Relaxed surfaces of ZrNb3Si2Mn6 (P3m1)

Miller indices refer to the conventional cell with roughly a = 5.0 Å, c = 7.9 Å. A slab's termination, or an adsorbate's site, needn't be the most stable one. Unless it was free, the lattice is the bulk crystal's, which may come from another functional.

A (0001) slab (24 Mn, 12 Nb, 8 Si and 4 Zr atoms, net moment 1.1 μB), relaxed in r2SCAN with the first 22 atoms held:
48
Lattice="5.0126 0 0 0 8.5295 0 0 0 31.09" pbc="T T F"
Nb 2.506 1.448 11.983
Nb 0 5.713 11.983
Mn 0 1.419 13.518
Mn 1.223 3.568 13.515
Mn 3.79 3.568 13.515
Mn 2.506 5.684 13.518
Mn 1.283 7.833 13.515
Mn 3.729 7.833 13.515
Nb 2.506 1.441 15.043
Nb 0 5.706 15.043
Si 2.506 4.258 15.545
Si 0 8.523 15.545
Zr 0 2.815 16.033
Zr 2.506 7.08 16.033
Mn 1.286 0.682 17.576
Mn 3.727 0.682 17.576
Mn 2.506 2.82 17.573
Mn 1.22 4.947 17.576
Mn 3.792 4.947 17.576
Mn 0 7.085 17.573
Nb 0 2.8 19.124
Nb 2.506 7.065 19.124
Si 2.506 4.21 7.522
Zr 0 3.036 7.995
Zr 2.506 6.828 8.089
Mn 1.273 0.66 9.521
Mn 3.739 0.66 9.521
Mn 2.506 2.823 9.533
Mn 1.216 4.953 9.532
Mn 3.797 4.953 9.532
Mn 0 7.108 9.461
Nb 0 2.819 11.058
Nb 2.506 7.07 11.076
Si 2.506 4.265 11.517
Si 0 8.498 11.538
Si 2.506 4.27 19.586
Si 0 8.518 19.56
Nb 2.506 1.424 20.006
Nb 0 5.714 20.039
Mn 0 1.462 21.492
Mn 1.279 7.85 21.542
Mn 3.734 7.85 21.542
Mn 1.249 3.547 21.657
Mn 3.764 3.547 21.657
Mn 2.506 5.687 21.684
Nb 2.506 1.308 22.809
Nb 0 6.156 22.818
Si 0 0.181 23.492

A (0001) slab (24 Mn, 12 Nb, 8 Si and 4 Zr atoms), relaxed in r2SCAN with the first 16 atoms held:
48
Lattice="5.0126 0 0 0 8.5295 0 0 0 29.5496" pbc="T T F"
Nb 2.506 1.441 13.015
Nb 0 5.706 13.015
Si 2.506 4.258 13.517
Si 0 8.523 13.517
Zr 0 2.815 14.005
Zr 2.506 7.08 14.005
Mn 1.286 0.682 15.547
Mn 3.727 0.682 15.547
Mn 2.506 2.82 15.545
Mn 1.22 4.947 15.547
Mn 3.792 4.947 15.547
Mn 0 7.085 15.545
Nb 0 2.8 17.096
Nb 2.506 7.065 17.096
Si 2.506 4.251 17.535
Si 0 8.515 17.535
Mn 1.278 0.679 7.51
Mn 3.734 0.679 7.51
Mn 2.506 2.843 7.486
Mn 1.228 4.944 7.51
Mn 3.785 4.944 7.51
Mn 0 7.108 7.486
Nb 0 2.8 9.038
Nb 2.506 7.064 9.038
Si 2.506 4.236 9.541
Si 0 8.501 9.541
Nb 2.506 1.45 10.023
Nb 0 5.715 10.023
Mn 0 1.41 11.494
Mn 1.217 3.556 11.491
Mn 3.796 3.556 11.491
Mn 2.506 5.675 11.494
Mn 1.289 7.821 11.491
Mn 3.723 7.821 11.491
Nb 2.506 1.435 17.992
Nb 0 5.7 17.992
Mn 0 1.407 19.547
Mn 1.232 3.561 19.547
Mn 3.781 3.561 19.547
Mn 2.506 5.672 19.547
Mn 1.275 7.825 19.547
Mn 3.738 7.825 19.547
Nb 2.506 1.494 20.879
Nb 0 5.759 20.879
Si 0 0.009 21.652
Si 2.506 4.274 21.652
Zr 0 2.869 21.932
Zr 2.506 7.134 21.932

A (11-20) slab (36 Mn, 18 Nb, 12 Si and 6 Zr atoms), relaxed in r2SCAN:
72
Lattice="8.045 0 0 0.0085 8.5295 0 0 0 29.9779" pbc="T T F"
Mn 2.3 8.078 7.335
Mn 5.876 0.345 7.395
Mn 6.009 2.883 8.613
Mn 2.015 5.641 8.577
Zr 0.464 1.476 8.716
Si 8.016 4.29 8.815
Nb 3.65 1.447 8.922
Si 4.014 4.259 8.868
Nb 4.44 7.045 8.936
Nb 7.619 7.12 8.865
Mn 6.036 0.72 9.914
Mn 2.007 7.818 9.882
Mn 2.009 3.579 9.979
Mn 6.023 4.963 9.986
Si 8.044 0.02 11.222
Mn 2.018 1.432 11.222
Nb 7.559 2.811 11.229
Mn 6.035 7.113 11.249
Si 4.016 0 11.267
Nb 4.485 2.822 11.273
Zr 0.485 5.712 11.258
Nb 3.591 5.713 11.282
Mn 6.021 0.692 12.513
Mn 2.027 3.562 12.46
Mn 6.021 4.965 12.476
Mn 2.026 7.838 12.514
Zr 0.488 1.438 13.733
Nb 3.576 1.453 13.742
Mn 6.023 2.838 13.74
Si 0.004 4.262 13.739
Si 4.019 4.265 13.743
Mn 2.029 5.703 13.742
Nb 4.491 7.085 13.747
Nb 7.547 7.089 13.75
Mn 6.016 0.685 14.948
Mn 2.032 7.842 14.949
Mn 2.028 3.578 15.028
Mn 6.02 4.95 15.03
Si 4.015 0 16.234
Mn 2.024 1.438 16.236
Nb 4.487 2.82 16.23
Nb 7.542 2.824 16.228
Zr 0.492 5.703 16.244
Nb 3.581 5.718 16.235
Mn 6.028 7.103 16.238
Si 0.008 8.527 16.239
Mn 6.016 0.701 17.502
Mn 2.021 3.573 17.464
Mn 6.025 4.957 17.465
Mn 2.031 7.826 17.518
Zr 0.481 1.448 18.719
Nb 3.587 1.448 18.696
Mn 6.031 2.848 18.728
Si 4.02 4.265 18.711
Nb 4.489 7.087 18.705
Nb 7.563 7.076 18.749
Si 8.048 4.285 18.756
Mn 2.023 5.697 18.756
Mn 6.019 0.699 19.991
Mn 2.013 7.844 19.998
Mn 2.002 3.553 20.096
Mn 6.04 4.986 20.064
Nb 4.435 2.78 21.042
Nb 7.614 2.855 21.113
Nb 3.654 5.711 21.056
Si 4.018 8.524 21.11
Si 8.011 0.026 21.163
Zr 0.468 5.741 21.263
Mn 2.011 1.376 21.401
Mn 6.013 7.148 21.366
Mn 2.294 3.812 22.643
Mn 5.881 4.609 22.583

A (10-11) slab (36 Mn, 18 Nb, 12 Si and 6 Zr atoms, net moment 3.9 μB), relaxed in r2SCAN with the first 26 atoms held:
72
Lattice="9.4789 0 0 -2.6436 9.5337 0 0 0 26.4189" pbc="T T F"
Nb -0.171 2.61 11.306
Nb -1.493 7.377 11.306
Zr 4.59 1.39 11.931
Zr 3.268 6.157 11.931
Mn 1.805 0.587 12.003
Mn 0.483 5.354 12.003
Si 7.589 4.753 12.34
Si 6.267 9.519 12.34
Mn 5.221 4.149 12.686
Mn 3.899 8.916 12.686
Nb 2.426 3.337 12.752
Nb 1.104 8.104 12.752
Nb 7.214 2.131 13.388
Nb 5.892 6.897 13.388
Mn -0.194 3.947 13.923
Mn -1.516 8.714 13.923
Mn 0.448 1.56 13.952
Mn -0.874 6.327 13.952
Si 2.849 0.934 14.247
Si 1.527 5.701 14.247
Mn 5.252 0.307 14.539
Mn 3.93 5.074 14.539
Mn 4.572 2.698 14.566
Mn 3.25 7.465 14.566
Nb 6.657 4.511 15.113
Nb 5.335 9.278 15.113
Nb 2.449 0.737 8.004
Mn 3.195 3.562 8.044
Mn 1.812 8.279 8.06
Zr 5.942 4.199 8.162
Zr 4.541 8.973 8.155
Si 0.68 2.816 8.636
Si -0.702 7.686 8.637
Mn 7.844 2.227 8.708
Mn 6.496 7.011 8.726
Nb 5.089 1.441 9.025
Nb 3.841 6.241 9.073
Nb -0.901 4.994 9.648
Nb 0.31 0.182 9.693
Mn 2.473 2.082 10.117
Mn 1.805 4.426 10.146
Mn 1.122 6.849 10.076
Mn 0.46 9.217 10.166
Si 4.204 3.797 10.445
Si 2.85 8.579 10.439
Mn 7.221 0.801 10.706
Mn 6.591 3.187 10.69
Mn 5.936 5.567 10.704
Mn 5.238 7.931 10.706
Zr 1.934 3.283 15.724
Zr 0.62 8.059 15.729
Mn 8.61 2.493 15.798
Mn 7.315 7.252 15.801
Si 6.279 1.892 16.074
Si 4.98 6.659 16.081
Mn 3.914 1.263 16.493
Mn 2.596 6.019 16.547
Nb 1.064 0.451 16.698
Nb -0.239 5.23 16.717
Nb 4.569 4.051 17.081
Nb 3.237 8.842 17.08
Mn 7.907 1.068 17.791
Mn 7.243 3.439 17.822
Mn 6.618 5.828 17.793
Mn 5.935 8.22 17.816
Si 0.212 2.806 17.948
Si -1.081 7.586 17.962
Mn 2.602 2.229 18.422
Mn 1.326 7.032 18.449
Mn 0.648 9.311 18.441
Mn 1.973 4.516 18.46
Nb 5.176 1.684 18.579

A (01-11) slab (36 Mn, 18 Nb, 12 Si and 6 Zr atoms), relaxed in r2SCAN with the first 24 atoms held:
72
Lattice="9.4789 0 0 2.658 9.5297 0 0 0 25.8574" pbc="T T F"
Zr 8.57 0.226 11.308
Zr 9.899 4.99 11.308
Nb 3.809 1.459 11.907
Nb 5.138 6.224 11.907
Mn 1.082 2.256 12.012
Mn 2.411 7.02 12.012
Si 8.158 2.866 12.337
Si 9.487 7.631 12.337
Mn 5.757 3.478 12.66
Mn 7.086 8.243 12.66
Nb 3.044 4.272 12.776
Nb 4.373 9.037 12.776
Nb 6.406 0.741 13.357
Nb 7.735 5.506 13.357
Mn 9.881 3.673 13.938
Mn 11.21 8.438 13.938
Mn 9.201 1.282 13.966
Mn 10.53 6.047 13.966
Si 2.09 1.921 14.24
Si 3.419 6.686 14.24
Mn 3.786 0.172 14.549
Mn 4.463 2.552 14.518
Mn 5.115 4.937 14.549
Mn 5.792 7.317 14.518
Zr 1.73 2.128 7.701
Zr 3.059 6.893 7.701
Mn 3.82 4.069 8.075
Mn 5.149 8.834 8.075
Nb 6.386 3.444 8.364
Nb 7.715 8.208 8.364
Si 10.794 4.749 8.541
Si 12.123 9.514 8.541
Mn 7.075 0.626 8.689
Mn 8.404 5.391 8.689
Nb 4.359 1.413 9.095
Nb 5.688 6.178 9.095
Nb 9.036 2.668 9.615
Nb 10.365 7.432 9.615
Mn 1.717 0.771 10.114
Mn 2.374 3.151 10.135
Mn 3.046 5.536 10.114
Mn 3.703 7.916 10.135
Si 4.725 3.821 10.481
Si 6.054 8.586 10.481
Mn 6.437 2.045 10.727
Mn 7.115 4.443 10.708
Mn 7.766 6.81 10.727
Mn 8.444 9.207 10.708
Zr 7.246 3.096 15.116
Zr 8.575 7.861 15.116
Nb 2.517 4.335 15.672
Nb 3.846 9.099 15.672
Mn 7.869 0.36 15.772
Mn 9.198 5.124 15.772
Si 5.496 0.966 16.116
Si 6.825 5.731 16.116
Mn 3.141 1.623 16.5
Mn 4.47 6.388 16.5
Nb 9.871 2.398 16.636
Nb 11.2 7.162 16.636
Nb 5.05 3.556 17.06
Nb 6.379 8.321 17.06
Mn 7.193 1.788 17.788
Mn 7.858 4.174 17.828
Mn 8.522 6.553 17.788
Mn 9.187 8.939 17.828
Si 9.02 0.076 17.853
Si 10.349 4.841 17.853
Mn 1.913 0.603 18.403
Mn 2.518 3.108 18.407
Mn 3.242 5.368 18.403
Mn 3.847 7.873 18.407

A (11-22) slab (36 Mn, 18 Nb, 12 Si and 6 Zr atoms, net moment 0.1 μB), relaxed in r2SCAN with the first 24 atoms held:
72
Lattice="8.5295 0 0 -0.008 9.4788 0 0 0 26.9739" pbc="T T F"
Nb 5.721 2.263 11.785
Nb 7.081 7.052 11.754
Si 0.006 1.89 12.018
Mn 3.574 4.223 12.002
Si 4.264 6.626 12.02
Mn 0.689 8.996 11.984
Mn 4.953 9.028 12.035
Mn 7.839 4.257 12.058
Nb 2.817 1.495 12.263
Zr 1.442 6.212 12.278
Mn 7.11 0.193 13.075
Mn 5.702 4.904 13.092
Nb 1.457 3.588 13.913
Nb 2.816 8.377 13.882
Mn 4.961 0.843 14.111
Si 4.271 3.215 14.145
Mn 7.839 5.548 14.129
Si -0.001 7.952 14.147
Mn 0.697 0.874 14.162
Mn 3.574 5.583 14.185
Nb 7.081 2.821 14.391
Zr 5.707 7.537 14.405
Mn 2.845 1.518 15.202
Mn 1.437 6.23 15.22
Mn 3.562 1.469 7.589
Mn 7.997 1.605 7.633
Mn 0.789 6.315 7.582
Mn 4.707 6.382 7.648
Nb 7.099 4.218 7.701
Si 4.273 3.976 7.778
Nb 5.755 8.986 7.758
Si 0.072 8.774 7.864
Zr 1.485 3.611 8.042
Nb 2.814 8.39 8.243
Mn 5.704 2.217 8.75
Mn 7.106 6.988 8.737
Nb 1.489 0.96 9.705
Nb 2.782 5.756 9.663
Mn 7.849 2.92 9.832
Si 4.288 0.578 9.927
Mn 3.578 2.923 9.904
Si 0.002 5.299 9.882
Mn 0.685 7.674 9.932
Mn 4.974 7.687 9.855
Zr 5.696 4.907 10.145
Nb 7.106 0.192 10.153
Mn 1.436 3.584 10.951
Mn 2.841 8.358 10.983
Nb 7.073 0.226 16.032
Nb 5.714 4.889 16.007
Mn 0.698 2.179 16.228
Mn 3.578 6.906 16.222
Mn 4.965 2.184 16.303
Si 0.006 4.539 16.25
Mn 7.832 6.898 16.317
Si 4.274 9.301 16.287
Nb 2.795 4.111 16.481
Zr 1.463 8.843 16.532
Mn 7.118 2.843 17.325
Mn 5.687 7.596 17.363
Nb 2.775 1.584 18.083
Nb 1.524 6.209 18.077
Si 0.008 1.098 18.303
Si 4.26 5.81 18.273
Mn 4.927 3.488 18.444
Nb 7.06 5.611 18.395
Mn 0.635 3.579 18.508
Mn 7.882 8.179 18.523
Mn 3.613 8.267 18.503
Zr 5.712 0.846 18.663
Mn 2.859 4.182 19.576
Mn 1.442 8.983 19.612

A (01-12) slab (24 Mn, 12 Nb, 8 Si and 4 Zr atoms, net moment 0.2 μB), relaxed in r2SCAN with the first 18 atoms held:
48
Lattice="5.0126 0 0 0 11.7308 0 0 0 26.4243" pbc="T T F"
Zr 2.506 4.823 11.11
Mn 0 8.636 11.247
Si 2.506 0.343 11.739
Si 0 6.208 11.744
Mn 0 3.77 12.234
Nb 2.506 7.605 12.372
Mn 1.223 10.202 12.718
Mn 3.79 10.202 12.718
Nb 0 1.082 13.075
Nb 2.506 2.692 13.35
Mn 1.286 5.317 13.695
Mn 3.727 5.317 13.695
Zr 0 7.927 14.035
Mn 2.506 0.009 14.172
Si 0 3.446 14.664
Si 2.506 9.312 14.669
Mn 2.506 6.874 15.159
Nb 0 10.709 15.297
Mn 1.253 10.796 7.756
Mn 3.76 10.796 7.756
Nb 2.506 8.266 7.873
Mn 2.506 5.387 8.138
Zr 0 1.656 8.189
Si 2.506 3.055 8.839
Si 0 9.002 8.849
Mn 2.506 0.626 9.28
Nb 0 4.454 9.529
Mn 1.271 7.066 9.739
Mn 3.741 7.066 9.739
Nb 2.506 9.719 10.241
Nb 0 11.369 10.469
Mn 1.211 2.212 10.749
Mn 3.801 2.212 10.749
Mn 1.28 1.553 15.646
Mn 3.733 1.553 15.646
Nb 2.506 4.136 15.945
Nb 0 5.77 16.173
Mn 1.237 8.451 16.663
Mn 3.776 8.451 16.663
Zr 2.506 11.064 16.976
Mn 0 3.141 17.132
Si 0 0.727 17.603
Si 2.506 6.524 17.563
Nb 2.506 2.294 18.022
Mn 0 10.11 18.288
Nb 0 7.296 18.518
Mn 1.257 4.701 18.628
Mn 3.756 4.701 18.628

A (10-12) slab (24 Mn, 12 Nb, 8 Si and 4 Zr atoms), relaxed in r2SCAN with the first 18 atoms held:
48
Lattice="5.0126 0 0 0 11.7192 0 0 0 26.487" pbc="T T F"
Nb 2.506 9.649 11.125
Mn 0 5.865 11.321
Si 2.506 2.417 11.786
Si 0 8.272 11.786
Mn 0 10.681 12.261
Nb 2.506 6.916 12.462
Mn 1.22 4.313 12.79
Mn 3.792 4.313 12.79
Zr 0 1.703 13.132
Nb 2.506 0.025 13.355
Mn 1.283 9.14 13.711
Mn 3.729 9.14 13.711
Nb 0 6.547 14.053
Mn 2.506 2.764 14.248
Si 2.506 5.171 14.713
Si 0 11.035 14.714
Mn 2.506 7.58 15.189
Nb 0 3.815 15.39
Mn 1.245 3.673 7.8
Mn 3.768 3.673 7.8
Nb 2.506 6.367 7.866
Mn 2.506 9.091 8.166
Nb 0 1.169 8.408
Si 0 5.55 8.851
Si 2.506 11.384 8.892
Mn 2.506 2.08 9.277
Nb 0 10.029 9.594
Mn 1.272 7.454 9.793
Mn 3.74 7.454 9.793
Zr 2.506 4.803 10.265
Nb 0 3.084 10.487
Mn 1.225 0.511 10.802
Mn 3.788 0.511 10.802
Mn 1.286 1.221 15.703
Mn 3.726 1.221 15.703
Zr 2.506 10.334 16.024
Nb 0 8.634 16.205
Mn 1.227 6.014 16.69
Mn 3.786 6.014 16.69
Nb 2.506 3.424 16.905
Mn 0 11.367 17.218
Si 0 2.054 17.619
Si 2.506 7.939 17.626
Nb 2.506 0.625 18.113
Mn 0 4.363 18.284
Mn 1.254 9.794 18.707
Mn 3.759 9.794 18.707
Zr 0 7.193 18.804
